Relaxed point defects in Ga2Ti2O7 (P21/c)

Each is one defect in a periodic cell, named by the atoms that it adds and removes. Nearby atoms may have rearranged, and its site needn't be the most stable one. Unless it was free, the lattice is the bulk crystal's, which may come from another functional.

O in place of one Ti atom (Ga16O57Ti15, charge +2), loosely relaxed in r2SCAN:
88
Lattice="-1.7323 0 10.7679 9.5487 0 5.4843 -0.8662 9.8133 5.384" pbc="T T T"
O 0.292 2.106 1.785
O 1.106 0.001 3.513
Ga 1.233 1.817 3.525
O 6.224 0.004 3.722
O -0.161 2.832 4.402
O 5.027 2.725 4.606
O 2.085 2.123 5.292
O 4.19 0.019 5.588
O 1.274 7.518 5.695
Ti 8.83 1.205 6.007
Ga 0.7 3.104 6.172
O 0.576 4.913 6.179
Ga 5.934 3.042 6.289
O 5.755 4.871 6.4
Ti 3.202 1.198 6.507
O -0.642 2.194 7.228
Ti -0.283 6.059 7.194
O 4.511 2.234 7.337
Ti 4.847 6.037 7.346
Ga 2.272 8.021 7.352
O 2.272 0.081 7.551
O 6.882 2.668 8.011
O 1.699 2.852 7.956
O -1.245 4.88 8.195
O 3.777 4.98 8.349
O 0.894 7.043 8.304
O 6.075 7.041 8.354
Ga 0.287 2.017 8.91
Ti 8.113 3.695 8.885
Ga 5.453 1.811 9.007
O 3.22 7.685 9.014
O -0.274 0.197 9.19
Ti 2.765 3.788 9.21
O 7.295 4.874 9.841
Ti -0.694 8.709 9.908
O -1.143 2.73 10.024
O 4.036 2.674 10.046
Ga 1.825 6.755 10.025
Ga 6.948 6.67 10.098
Ti 4.386 8.697 10.051
O 1.765 4.909 10.198
O 1.301 2.233 10.598
O 6.409 2.066 10.73
O 8.657 0.066 10.885
O 0.54 7.81 10.988
O 5.573 7.617 11.078
Ti 2.58 1.134 11.577
Ga -0.065 3.117 11.644
O 5.062 4.928 11.592
Ga 5.078 3.094 11.678
O -0.439 5.13 11.728
O 7.931 6.969 11.74
O 2.85 7.134 11.665
Ti 7.587 1.116 11.873
O 7.183 9.731 12.251
O 1.602 0.029 12.531
O -1.485 5.545 12.495
Ti 4.136 6.117 12.554
O 3.687 2.161 12.678
Ga 6.663 8.023 12.726
Ga 1.446 8.056 12.693
O 0.804 2.905 13.341
O 6.066 2.722 13.372
O 3.148 4.9 13.459
O 5.253 7.133 13.715
O 0.051 7.446 13.882
O 4.7 9.804 14.151
Ga 4.642 1.815 14.349
O 2.528 7.562 14.312
Ti 2.106 3.805 14.405
O 7.62 7.69 14.4
Ti 7.154 3.781 14.498
Ti -1.297 8.106 14.959
Ti 3.81 8.635 15.153
O 1.199 4.945 15.389
O 6.182 4.937 15.38
Ga 1.167 6.764 15.425
Ga 6.267 6.758 15.404
O -2.083 9.811 15.695
O 5.703 2.225 16.047
O 2.761 9.787 16.069
O 4.928 7.733 16.382
O 1.968 7.137 17.115
O 7.206 7.069 17.103
O 7.113 4.584 18.021
Ga 5.782 7.889 18.163
O 5.927 9.724 18.27
O 6.704 7.393 19.844

O in place of one Ti atom (Ga16O57Ti15, charge -2), loosely relaxed in r2SCAN:
88
Lattice="-1.7323 0 10.7679 9.5487 0 5.4843 -0.8662 9.8133 5.384" pbc="T T T"
O 0.145 2.171 1.907
Ga 1.155 1.69 3.628
O -0.108 2.876 4.431
O 5.03 2.67 4.583
O 2.926 4.88 4.629
O 2.053 2.016 5.393
O 4.299 0.018 5.521
O -0.876 0.311 5.469
O 1.262 7.64 5.707
Ga 0.687 3.118 6.195
O 0.733 4.939 6.174
Ti 8.649 1.025 6.289
Ga 6.005 2.973 6.27
Ti 3.29 1.128 6.502
Ti 5.037 6.066 7.1
Ti -0.175 6.155 7.071
O 4.576 2.206 7.333
O -0.737 2.439 7.3
Ga 2.312 7.972 7.327
O 2.437 9.8 7.404
O 6.931 2.719 8.011
O 1.72 2.815 7.985
O -1.177 5.02 8.059
O 3.969 5.005 8.135
O 6.205 7 8.209
O 0.982 6.985 8.288
O 0.049 0.168 8.674
Ti 8.308 3.795 8.708
Ga 0.301 1.944 8.949
O 5.449 -0.001 9.032
Ga 5.545 1.837 9.017
Ti 2.914 3.856 9.023
O 3.265 7.638 9.016
O 0.022 9.711 9.021
O 5.339 9.795 8.954
O 7.478 4.925 9.774
Ga 7.11 6.73 9.935
O -1.07 2.833 9.989
O 4.079 2.756 9.973
Ga 1.834 6.778 10.023
Ti 4.453 8.675 9.975
O 1.95 4.921 10.069
Ti -0.939 8.62 10.116
O 1.207 2.091 10.724
O 6.407 2.17 10.73
O 5.688 7.626 10.922
O 0.524 7.771 10.995
O 5.016 4.956 11.641
O 8.002 7.025 11.631
Ti 2.449 1.098 11.746
Ga -0.153 3.01 11.729
Ga 5.04 3.125 11.658
O 2.831 7.106 11.684
Ti 7.552 1.268 11.922
O -0.337 4.849 12.046
Ti 4.034 6.074 12.643
O 6.742 9.757 12.591
O 6.625 0.003 12.733
O 3.719 2.144 12.652
Ga 6.676 7.933 12.658
Ga 1.352 7.953 12.753
O 1.678 9.77 12.951
O -1.303 5.066 13.085
O 0.832 2.617 13.438
O 6.091 2.741 13.353
O 3.033 4.775 13.402
O 5.269 7.075 13.659
O 0.03 7.451 13.981
Ga 4.708 1.797 14.334
O 2.555 7.413 14.307
O 7.654 7.647 14.305
Ti 2.041 3.691 14.422
Ti 7.328 3.815 14.358
Ti -1.358 8.575 15
O 6.317 4.936 15.249
Ti 3.616 8.593 15.271
Ga 0.983 6.714 15.417
Ga 6.264 6.768 15.394
O 5.657 2.054 16.044
O -2.367 9.75 16.145
O 2.461 9.738 16.105
O 4.698 7.53 16.379
O 7.244 7.543 16.806
O 4.132 4.801 16.969
O 1.965 7.113 17.042
O 6.89 4.952 18.005
Ga 5.909 7.977 18.025
O 6.743 7.698 19.751

O in place of one Ti atom (Ga16O57Ti15, charge +1, atomic moments summing to 0.9 μB), loosely relaxed in r2SCAN:
88
Lattice="-1.7323 0 10.7679 9.5487 0 5.4843 -0.8662 9.8133 5.384" pbc="T T T"
O 0.289 1.96 1.822
Ga 1.196 1.671 3.595
O 6.189 0.023 3.735
O -0.147 2.822 4.404
O 5.02 2.719 4.605
O 2.893 4.922 4.62
O 2.073 2.085 5.338
O 4.214 0.047 5.652
O 1.243 7.515 5.689
Ti 8.805 1.186 5.986
Ga 0.691 3.093 6.184
O 0.566 4.899 6.17
Ga 5.937 3.036 6.287
O 5.824 4.864 6.312
Ti 3.195 1.198 6.559
Ti -0.289 6.057 7.177
Ti 4.964 6.104 7.21
O -0.645 2.249 7.281
Ga 2.273 7.992 7.339
O 4.502 2.278 7.362
O 2.266 0.053 7.573
O 6.901 2.661 7.994
O 1.724 2.854 7.968
O -1.234 4.883 8.201
O 3.917 5.059 8.253
O 0.941 6.968 8.27
O 6.154 7.069 8.274
O 5.554 0.01 8.832
Ga 0.292 2.07 8.948
Ti 8.142 3.691 8.876
Ga 5.475 1.833 9.021
O 3.209 7.736 9.015
Ti 2.884 3.861 9.09
O 0.134 9.689 9.099
O -0.264 0.224 9.182
O 7.31 4.884 9.809
O 4.042 2.727 10.023
Ga 6.976 6.689 10.02
Ga 1.823 6.778 10.002
O -1.162 2.742 10.068
O 1.905 4.929 10.121
Ti -0.902 8.625 10.113
Ti 4.371 8.71 10.076
O -1.247 0.008 10.265
O 1.26 2.19 10.649
O 6.389 2.145 10.734
O 8.566 0.233 10.889
O 5.598 7.611 11.011
O 0.511 7.724 11.017
Ti 2.528 1.11 11.612
O 5.037 4.959 11.64
O 2.876 7.17 11.638
Ga -0.083 2.993 11.731
Ga 5.039 3.13 11.676
O 7.944 6.957 11.684
Ti 7.529 1.216 11.932
O -0.186 4.953 11.91
O 7.111 9.708 12.17
O 1.547 0.009 12.571
Ti 4.074 6.115 12.6
O 3.69 2.141 12.663
O -1.217 5.405 12.665
Ga 1.44 8.035 12.674
Ga 6.664 7.984 12.677
O 0.799 2.74 13.425
O 6.062 2.754 13.373
O 3.04 4.854 13.407
O 5.236 7.152 13.691
O 0.066 7.458 13.895
Ga 4.644 1.824 14.336
O 2.541 7.495 14.267
O 7.629 7.69 14.32
Ti 2.059 3.758 14.417
Ti 7.152 3.809 14.523
Ti -1.295 8.126 14.951
Ti 3.744 8.629 15.152
O 6.201 5 15.364
Ga 1.147 6.742 15.401
Ga 6.251 6.831 15.425
O 5.704 2.253 16.029
O 2.636 9.785 16.016
O 4.743 7.654 16.379
O 7.254 7.439 16.906
O 1.951 7.153 17.068
O 7.26 4.552 18.091
Ga 5.87 7.954 18.061
O 5.851 9.788 18.277
O 6.744 7.408 19.783

O in place of one Ti atom (Ga16O57Ti15, charge -1, atomic moments summing to 0.9 μB), loosely relaxed in r2SCAN:
88
Lattice="-1.7323 0 10.7679 9.5487 0 5.4843 -0.8662 9.8133 5.384" pbc="T T T"
O 0.152 2.199 1.903
Ga 1.171 1.687 3.615
O -0.145 2.872 4.44
O 5.04 2.705 4.57
O 2.032 2.043 5.357
O 4.247 0.042 5.489
O 1.249 7.642 5.698
O 0.708 4.942 6.136
Ga 0.701 3.127 6.218
Ti 8.627 1.028 6.306
Ga 5.98 2.976 6.257
Ti 3.258 1.142 6.488
Ti 5.028 6.075 7.113
Ti -0.188 6.157 7.057
O 4.572 2.198 7.322
O -0.726 2.424 7.293
Ga 2.304 7.97 7.32
O 2.421 9.801 7.402
O 6.929 2.677 8.014
O 1.733 2.814 7.965
O -1.196 5.022 8.038
O 3.959 5.001 8.129
O 6.168 7.027 8.239
O 0.96 6.987 8.278
O 0.047 0.152 8.687
Ti 8.223 3.714 8.808
Ga 0.321 1.928 8.926
Ga 5.506 1.797 9.01
Ti 2.918 3.852 9.025
O 3.251 7.639 9.005
O 0.006 9.713 9.024
O 5.328 9.8 8.977
O 7.434 4.946 9.743
O 4.076 2.739 9.969
O -1.024 2.864 9.986
Ga 1.821 6.776 10.011
Ga 7.063 6.765 9.966
Ti 4.418 8.681 9.98
O 1.948 4.92 10.065
Ti -0.949 8.62 10.118
O 1.241 2.065 10.69
O 6.418 2.175 10.704
O 8.632 0.282 10.961
O 5.634 7.627 10.965
O 0.488 7.738 10.993
Ga 5.044 3.127 11.646
O 5.038 4.954 11.576
O 7.972 7.038 11.646
Ga -0.121 2.936 11.684
O 2.815 7.132 11.669
Ti 2.463 1.091 11.761
Ti 7.537 1.271 11.928
O -0.095 4.877 12.028
Ti 4.063 6.087 12.567
O 6.729 9.763 12.613
O 6.602 0.021 12.749
O 3.721 2.164 12.661
Ga 6.654 7.94 12.691
Ga 1.322 7.96 12.742
O 1.623 9.785 12.915
O -0.955 5.128 13.066
O 0.834 2.626 13.398
O 6.101 2.752 13.353
O 3.074 4.808 13.371
O 5.254 7.042 13.669
O -0.026 7.412 13.95
Ga 4.718 1.801 14.332
O 2.49 7.449 14.309
O 7.616 7.659 14.34
Ti 2.076 3.711 14.369
Ti 7.33 3.824 14.37
O 4.561 9.779 14.394
Ti -1.39 8.577 15.013
O 1.196 4.88 15.335
O 6.36 4.928 15.32
Ti 3.592 8.578 15.272
Ga 0.96 6.717 15.404
Ga 6.231 6.766 15.42
O 5.657 2.063 16.053
O 2.478 9.738 16.13
O -2.389 9.767 16.147
O 4.669 7.523 16.389
O 7.209 7.476 16.862
O 4.196 4.807 17.047
O 1.944 7.093 17.034
Ga 5.873 7.999 18.043
O 7.293 4.889 18.164
O 6.706 7.701 19.77

Ga in place of one O atom (Ga17O55Ti16, charge +1), loosely relaxed in r2SCAN:
88
Lattice="-1.7323 0 10.7679 9.5487 0 5.4843 -0.8662 9.8133 5.384" pbc="T T T"
O 0.341 0.136 0.739
O -0.049 2.647 1.892
Ga 1.168 1.922 3.621
O 4.969 2.7 4.594
O -0.263 2.82 4.587
O -0.821 0.116 5.136
O 2.12 2.223 5.349
O 4.266 0.038 5.435
O 1.389 7.615 5.514
O 0.611 4.927 6.131
Ga 5.916 3.012 6.27
Ga 0.712 3.115 6.293
Ti 3.278 1.192 6.396
Ti 8.402 1.298 6.64
Ti 5.051 6.046 7.136
Ti -0.294 6.005 7.163
Ga 2.415 7.778 7.23
O -0.644 2.14 7.252
O 4.542 2.202 7.343
O 2.325 0.05 7.354
O 2.092 9.624 7.398
O 6.97 2.626 7.959
O 1.654 2.818 8.036
O 3.931 4.958 8.026
Ga 0.221 9.597 8.02
O 1.097 6.751 8.194
O 6.208 7.003 8.262
Ti 8.231 3.794 8.909
O 3.331 7.593 8.938
O 5.321 9.755 8.913
Ga 0.293 1.81 8.953
Ga 5.544 1.808 9.005
Ti 2.974 3.779 9.008
O 0.009 -0.001 9.091
O -1.139 2.663 9.942
O 7.242 4.894 9.883
O 4.128 2.707 9.972
Ga 1.94 6.674 9.957
Ga 7.09 6.715 10.004
Ti -0.933 8.384 10.027
Ti 4.448 8.646 9.974
O 2.191 4.872 10.14
O 1.173 2.075 10.722
O 6.443 2.159 10.717
O 0.565 7.693 10.873
O 3.263 0.016 11.008
O 5.705 7.643 10.998
O -0.219 4.956 11.41
Ga -0.219 3.142 11.609
O 5.057 4.874 11.581
O 2.93 7.202 11.591
Ti 7.7 1.18 11.677
Ga 5.02 3.044 11.677
O 8.116 7.172 11.674
Ti 2.237 1.152 11.908
Ti -1.032 6.135 12.437
Ti 4.131 6.057 12.497
O 6.775 0.013 12.605
Ga 1.554 8.042 12.634
O 3.564 2.21 12.703
Ga 6.657 7.943 12.723
O 6.713 9.777 12.872
O 0.845 2.832 13.265
O 5.947 2.732 13.415
O 8.194 4.795 13.447
O 3.099 4.963 13.462
O -2.055 5.175 13.493
O 0.188 7.038 13.517
O 5.252 6.999 13.656
Ti 2.078 3.782 14.348
O 2.44 7.694 14.35
Ga 4.592 1.768 14.35
O 7.584 7.373 14.364
Ti 7.202 3.694 14.452
O 4.422 9.805 14.528
O 1.17 4.917 15.336
Ga 1.019 6.736 15.256
Ga 6.096 6.641 15.387
O 6.371 4.845 15.493
Ti 3.506 8.669 15.497
Ti -1.681 8.719 15.553
O 5.556 1.977 16.092
O 4.791 7.576 16.424
O 2.094 7.125 16.933
O 4.216 4.833 17.004
O 7.284 7.275 16.999
Ga 5.837 8.014 18.124
O 6.665 7.855 19.904

Ga in place of one O atom (Ga17O55Ti16, charge +3), loosely relaxed in r2SCAN:
88
Lattice="-1.7323 0 10.7679 9.5487 0 5.4843 -0.8662 9.8133 5.384" pbc="T T T"
O 0.031 2.363 1.96
Ga 1.055 1.814 3.645
O 5.002 2.686 4.562
O -0.277 2.809 4.617
O 2.849 4.807 4.573
O -0.75 0.246 5.318
O 2.039 2.101 5.292
O -0.367 9.719 6.075
Ga 5.941 2.997 6.259
Ga 0.722 3.144 6.277
O 0.692 4.985 6.308
Ti 3.26 1.125 6.353
Ti 8.569 1.186 6.419
Ti 5.075 5.985 7.132
Ga 2.574 7.863 7.066
Ti -0.28 6.094 7.248
O 7.653 0.006 7.336
O 4.542 2.127 7.26
O -0.729 2.334 7.328
O 2.258 9.699 7.281
O 1.702 2.71 7.941
Ga 0.452 9.479 7.89
O 6.864 2.74 8.003
O 3.949 4.861 7.96
O 0.869 7.482 8.07
O -1.207 4.937 8.238
O 6.198 6.989 8.274
O 3.337 7.561 8.811
O 0.036 0.014 8.932
Ga 0.297 1.827 8.933
Ti 2.875 3.805 8.935
Ga 5.457 1.828 8.971
Ti 8.076 3.773 9.033
O 1.843 5.042 9.681
Ga 1.884 6.85 9.85
Ti 4.461 8.663 9.866
O -1.189 2.543 10.028
O 4.045 2.747 9.952
O 7.185 4.902 10.037
Ga 7.063 6.728 10.045
Ti -1.174 8.376 10.411
O 1.227 2.139 10.653
O 6.406 2.181 10.693
O 3.321 9.788 10.692
O 0.517 7.794 10.829
O 5.693 7.731 10.964
O -0.195 4.859 11.543
O 4.901 4.945 11.533
O 2.851 7.139 11.514
Ga 5.017 3.123 11.626
Ti 2.386 1.187 11.744
Ga -0.19 3.039 11.653
Ti 7.64 1.304 11.779
O 8.026 7.073 11.757
Ti -1.064 6.007 12.535
Ti 3.997 6.056 12.536
Ga 1.53 7.995 12.607
O 6.795 0.054 12.67
O 3.628 2.213 12.653
Ga 6.592 7.987 12.702
O 1.521 9.803 12.767
O 0.789 2.625 13.317
O 6.005 2.827 13.379
O 2.945 4.877 13.386
O 0.177 6.981 13.518
O 5.272 6.957 13.625
O 2.543 7.558 14.243
Ga 4.654 1.812 14.315
Ti 2.023 3.667 14.346
O 4.493 9.796 14.435
Ti 7.273 3.706 14.496
O 7.547 7.648 14.455
Ga 1.132 6.625 15.197
Ga 6.064 6.62 15.333
Ti 3.59 8.629 15.375
Ti -1.53 8.654 15.389
O 6.463 4.873 15.559
O 5.614 2.029 16.059
O -0.189 7.613 16.174
O 2.481 9.791 16.248
O 4.898 7.639 16.402
O 2.213 7.076 16.841
O 4.239 4.834 16.937
O 7.357 7.326 17.123
Ga 5.775 8.058 18.178
O 7.352 5.041 18.952
O 3.632 9.793 19.629
O 6.684 7.789 19.908

Ga in place of one O atom (Ga17O55Ti16, charge +5), loosely relaxed in r2SCAN:
88
Lattice="-1.7323 0 10.7679 9.5487 0 5.4843 -0.8662 9.8133 5.384" pbc="T T T"
O 0.142 2.309 1.794
O 0.89 0.114 3.233
Ga 1.089 1.928 3.46
O -0.321 2.628 4.597
O 4.764 2.478 4.736
O 2.071 2.206 5.172
O 1.423 7.652 5.584
Ti 3.492 1.37 6.018
Ga 0.715 3.106 6.263
O 0.729 4.943 6.283
Ti 8.485 1.181 6.395
Ga 5.907 3.058 6.369
O 2.45 0.139 7.087
O -0.694 2.125 7.219
Ti -0.255 6.079 7.183
O 4.344 2.263 7.318
Ti 4.96 5.995 7.271
Ga 2.325 7.964 7.412
O 2.425 9.774 7.523
O 1.589 2.795 8.02
O 8.505 4.744 8.027
O 6.694 2.599 8.071
O 3.857 4.905 8.139
O 6.183 6.979 8.311
O 0.802 7.18 8.393
Ga 0.276 1.702 8.897
Ga 5.306 1.627 8.974
O 5.403 9.784 8.985
Ti 2.846 3.734 9.087
O 3.257 7.568 9.074
Ti 7.842 3.587 9.245
Ti -0.464 8.538 9.524
O -1.09 2.715 9.822
O 4.012 2.579 10.016
Ga 7.162 6.622 10.008
Ti 4.594 8.57 9.952
O 2.009 4.9 10.14
Ga 1.946 6.728 10.242
O 7.24 4.835 10.324
O 1.151 1.895 10.639
O 6.436 1.969 10.628
O -1.673 0.138 10.685
O 5.812 7.574 10.959
O 0.555 7.81 10.996
O -1.223 9.661 10.981
O 3.614 0.117 11.205
O 3.753 9.659 11.208
Ga -0.1 3.023 11.537
O 4.913 4.737 11.507
Ti 7.812 1.061 11.606
O 8.261 7.259 11.626
Ga 5.047 2.919 11.663
O -0.329 4.841 11.659
O 3.061 7.142 11.804
Ti 2.334 1.206 11.96
Ga -0.042 9.08 12.307
Ti 4.185 5.867 12.603
Ga 6.72 7.971 12.629
O 6.706 9.803 12.702
O 3.593 2.287 12.836
Ga 2.955 8.71 12.84
O 0.891 2.684 13.24
O 5.978 2.779 13.423
O 8.096 4.94 13.397
O 5.363 6.94 13.596
O 3.275 4.853 13.776
O -0.692 9.554 14.017
O 4.018 9.587 14.189
Ga 4.625 1.802 14.418
Ti 2.04 3.705 14.371
Ti 7.246 3.729 14.384
O 7.604 7.672 14.351
O 2.148 7.771 14.427
O 1.013 4.907 15.192
Ga 6.18 6.848 15.327
Ti -1.671 8.573 15.383
Ga 1.076 6.665 15.522
O 6.588 4.984 15.641
Ti 3.351 8.574 15.68
O 5.549 2.205 16.099
O 4.837 7.697 16.371
O 4.067 4.87 16.969
O 7.195 7.134 17.11
O 2.106 7.213 17.063
Ti 7.539 5.336 17.3
O 6.037 9.789 18.008
Ga 5.812 7.973 18.136
O 6.797 7.578 19.8

Ga in place of one O atom (Ga17O55Ti16, charge -1), loosely relaxed in r2SCAN:
88
Lattice="-1.7323 0 10.7679 9.5487 0 5.4843 -0.8662 9.8133 5.384" pbc="T T T"
O 0.25 1.987 1.794
Ga 1.148 1.592 3.754
O 4.913 2.624 4.694
O -0.241 2.672 4.684
O 2.74 4.986 4.664
O 2.254 2.333 5.386
O 1.387 7.621 5.562
Ti 8.577 1.048 6.092
O 0.571 4.908 6.247
Ti 3.421 1.165 6.301
Ga 0.766 3.093 6.329
Ga 5.984 3.065 6.328
Ti -0.324 6.061 7.209
Ti 4.978 6.071 7.192
Ga 2.401 7.835 7.208
Ga 0.165 9.565 7.243
O 2.438 0.087 7.298
O -0.582 2.077 7.278
O 4.579 2.169 7.335
O 2.222 9.715 7.362
O 6.88 2.786 8.058
O 1.652 2.851 8.091
O 3.88 4.944 8.079
O 9.081 4.767 8.238
O 0.997 6.961 8.246
O 6.174 7.069 8.264
O 3.363 7.568 8.897
Ga 0.294 1.847 9.011
Ga 5.52 1.827 9.013
O 5.378 0.002 9.054
Ti 2.915 3.803 9.087
O 0.27 0.036 9.194
Ti 8.05 3.691 9.226
Ti -0.55 8.757 9.619
Ti 4.581 8.65 9.829
O -1.121 2.709 10.001
O 4.139 2.732 10.004
Ga 7.166 6.727 9.963
Ga 1.968 6.755 9.977
O 2.031 4.932 10.101
O 7.151 4.911 10.14
O 8.657 0.027 10.569
O 6.507 2.204 10.703
O 1.254 2.19 10.773
O 0.677 7.915 10.77
O 3.519 9.722 10.804
O 3.379 0.037 10.907
O 5.767 7.673 10.9
Ti 7.777 1.136 11.648
O 8.127 7.162 11.633
Ga -0.175 3.1 11.738
Ga 5.08 3.089 11.686
O -0.308 4.929 11.673
O 4.862 4.909 11.686
O 2.856 7.076 11.692
Ti 2.369 1.168 11.843
Ga 6.646 7.974 12.646
Ga 1.467 8.065 12.593
O 6.76 9.806 12.555
O 3.636 2.221 12.687
Ti 3.985 6.014 12.731
Ti -1.238 6.054 12.68
O 0.796 2.742 13.436
O 5.983 2.816 13.404
O 0.121 7.077 13.511
O 8.189 4.856 13.552
O 5.288 7.042 13.642
O 3.004 4.845 13.684
O 4.473 0.052 14.194
O 7.677 7.591 14.289
O 2.44 7.667 14.311
Ga 4.602 1.877 14.369
Ti 7.168 3.751 14.538
Ti 1.896 3.718 14.588
Ga 0.981 6.801 15.258
Ga 6.286 6.803 15.359
Ti 3.581 8.668 15.398
Ti -1.725 8.759 15.392
O 6.307 4.967 15.455
O 5.612 2.264 16.032
O 4.86 7.669 16.357
O 2.114 7.159 16.938
O 4.109 4.886 17.006
O 7.224 7.082 17.063
O 5.982 9.795 17.991
Ga 5.866 7.983 18.093
O 6.901 7.44 19.707
O 6.285 9.807 20.824

Ga in place of one O atom (Ga17O55Ti16, charge +2, atomic moments summing to 0.8 μB), loosely relaxed in r2SCAN:
88
Lattice="-1.7323 0 10.7679 9.5487 0 5.4843 -0.8662 9.8133 5.384" pbc="T T T"
O 0.051 2.465 1.98
Ga 1.147 1.903 3.664
O 5.038 2.723 4.563
O -0.207 2.897 4.599
O -0.831 0.276 5.304
O 4.187 0.028 5.421
O 2.076 2.132 5.356
O 1.436 7.608 5.467
O -0.511 9.804 6.182
Ga 5.938 2.995 6.263
Ga 0.721 3.126 6.308
O 0.762 4.956 6.288
Ti 3.238 1.156 6.456
Ti 8.42 1.239 6.622
Ti 5.097 6.021 7.098
Ga 2.503 7.843 7.144
Ti -0.259 6.069 7.178
O 4.566 2.17 7.32
O -0.696 2.284 7.33
O 2.314 0.003 7.422
O 2.102 9.658 7.383
O 6.981 2.623 7.965
O 1.724 2.709 7.989
O 3.972 4.919 7.963
Ga 0.281 9.489 8.02
O -1.263 4.915 8.089
O 0.929 7.226 8.147
O 6.218 6.975 8.259
Ti 2.96 3.795 8.943
Ti 8.184 3.794 8.948
O 3.326 7.59 8.881
O 5.297 9.766 8.938
Ga 0.318 1.816 8.963
Ga 5.523 1.8 8.996
O -0.034 0.019 9.063
O 2.015 4.97 9.86
Ga 1.88 6.788 9.899
O -1.129 2.64 9.991
O 4.1 2.735 9.954
O 7.256 4.893 9.957
Ga 7.062 6.716 10.014
Ti 4.408 8.653 9.975
Ti -1.054 8.484 10.236
O 1.214 2.086 10.71
O 6.428 2.17 10.704
O 0.52 7.735 10.893
O 5.673 7.646 10.993
O -0.159 4.891 11.503
O 5.017 4.894 11.517
O 2.898 7.2 11.536
Ga -0.196 3.077 11.645
Ga 5.011 3.073 11.647
O 8.081 7.136 11.693
Ti 7.601 1.268 11.829
Ti 2.276 1.171 11.901
Ti -1.041 6.089 12.436
Ti 4.1 6.063 12.454
Ga 1.537 8.003 12.636
O 6.713 0.012 12.674
O 3.603 2.226 12.699
Ga 6.624 7.938 12.725
O 6.642 9.778 12.812
O 0.869 2.663 13.3
O 6.025 2.728 13.377
O 3.033 4.943 13.358
O 0.164 6.989 13.522
O 5.253 6.937 13.63
Ga 4.658 1.773 14.337
Ti 2.112 3.727 14.303
O 2.458 7.635 14.321
Ti 7.28 3.702 14.448
O 7.516 7.561 14.424
O 4.404 9.795 14.538
Ga 1.042 6.662 15.229
O 1.176 4.839 15.298
Ga 6.092 6.633 15.358
O 6.434 4.845 15.489
Ti 3.498 8.636 15.487
Ti -1.655 8.687 15.515
O 5.609 1.979 16.087
O 4.81 7.561 16.42
O 2.399 9.794 16.409
O 2.135 7.094 16.878
O 4.282 4.817 16.981
O 7.323 7.324 17.007
Ga 5.828 8.008 18.133
O 7.376 5.12 18.864
O 6.674 7.811 19.904

Ga in place of one O atom (Ga17O55Ti16, charge +4, atomic moments summing to 0.7 μB), loosely relaxed in r2SCAN:
88
Lattice="-1.7323 0 10.7679 9.5487 0 5.4843 -0.8662 9.8133 5.384" pbc="T T T"
O 0.132 2.345 1.821
O 0.918 0.128 3.242
Ga 1.091 1.933 3.47
O -0.347 2.604 4.605
O 4.752 2.498 4.737
O 2.056 2.233 5.179
O 1.409 7.677 5.548
Ti 3.389 1.325 6.087
O 0.687 4.948 6.218
Ga 0.689 3.119 6.259
Ga 5.852 3.056 6.36
Ti 8.411 1.204 6.503
O 2.372 0.094 7.106
O -0.721 2.181 7.235
Ti -0.255 6.091 7.159
O 4.343 2.233 7.329
Ti 4.95 6.012 7.255
Ga 2.331 7.965 7.35
O 2.43 9.776 7.462
O 1.608 2.814 7.993
O 6.712 2.596 8.05
O 8.53 4.766 8.06
O 3.884 4.885 8.131
O 6.194 6.976 8.284
O 0.862 7.135 8.305
Ga 0.29 1.769 8.91
Ga 5.331 1.593 8.963
O 3.316 7.551 8.998
O 5.391 9.793 8.994
Ti 2.879 3.711 9.08
Ti 7.835 3.595 9.248
Ti -0.477 8.59 9.587
O -1.067 2.753 9.855
O 4.044 2.555 10.013
Ga 7.159 6.656 9.999
Ti 4.574 8.58 9.952
O 2.047 4.883 10.123
Ga 1.983 6.71 10.135
O 7.215 4.857 10.302
O 1.211 1.99 10.645
O 6.464 1.954 10.62
O 0.657 7.811 10.845
O 5.81 7.605 10.957
O -1.189 9.622 11.058
O 3.64 0.1 11.176
O 3.678 9.663 11.173
O 4.921 4.713 11.508
Ti 7.864 1.051 11.611
Ga -0.088 3.036 11.567
O 8.235 7.262 11.632
Ga 5.076 2.895 11.665
O -0.307 4.858 11.688
O 3.1 7.134 11.745
Ti 2.37 1.207 11.923
Ga -0.083 8.754 12.485
Ti 4.191 5.858 12.587
Ga 6.723 7.978 12.649
O 3.613 2.267 12.827
Ga 2.905 8.679 12.809
O 6.635 9.804 12.809
O 0.89 2.687 13.26
O 5.975 2.781 13.446
O 8.11 4.943 13.403
O 5.387 6.901 13.592
O 3.26 4.85 13.749
O 4.011 9.563 14.155
O -0.763 9.714 14.202
Ga 4.612 1.813 14.439
Ti 2.03 3.715 14.385
Ti 7.269 3.725 14.379
O 7.637 7.643 14.356
O 2.2 7.733 14.395
O 1.005 4.924 15.19
Ga 6.213 6.826 15.318
Ga 1.029 6.697 15.446
Ti -1.706 8.659 15.415
O 6.607 4.96 15.653
Ti 3.377 8.55 15.655
O 5.518 2.187 16.131
O 7.762 0.144 16.289
O 4.864 7.691 16.352
O 4.066 4.875 16.972
O 2.103 7.204 17.004
O 7.198 7.116 17.102
Ti 7.553 5.327 17.316
O 6.035 9.8 17.991
Ga 5.832 7.982 18.127
O 6.77 7.65 19.814
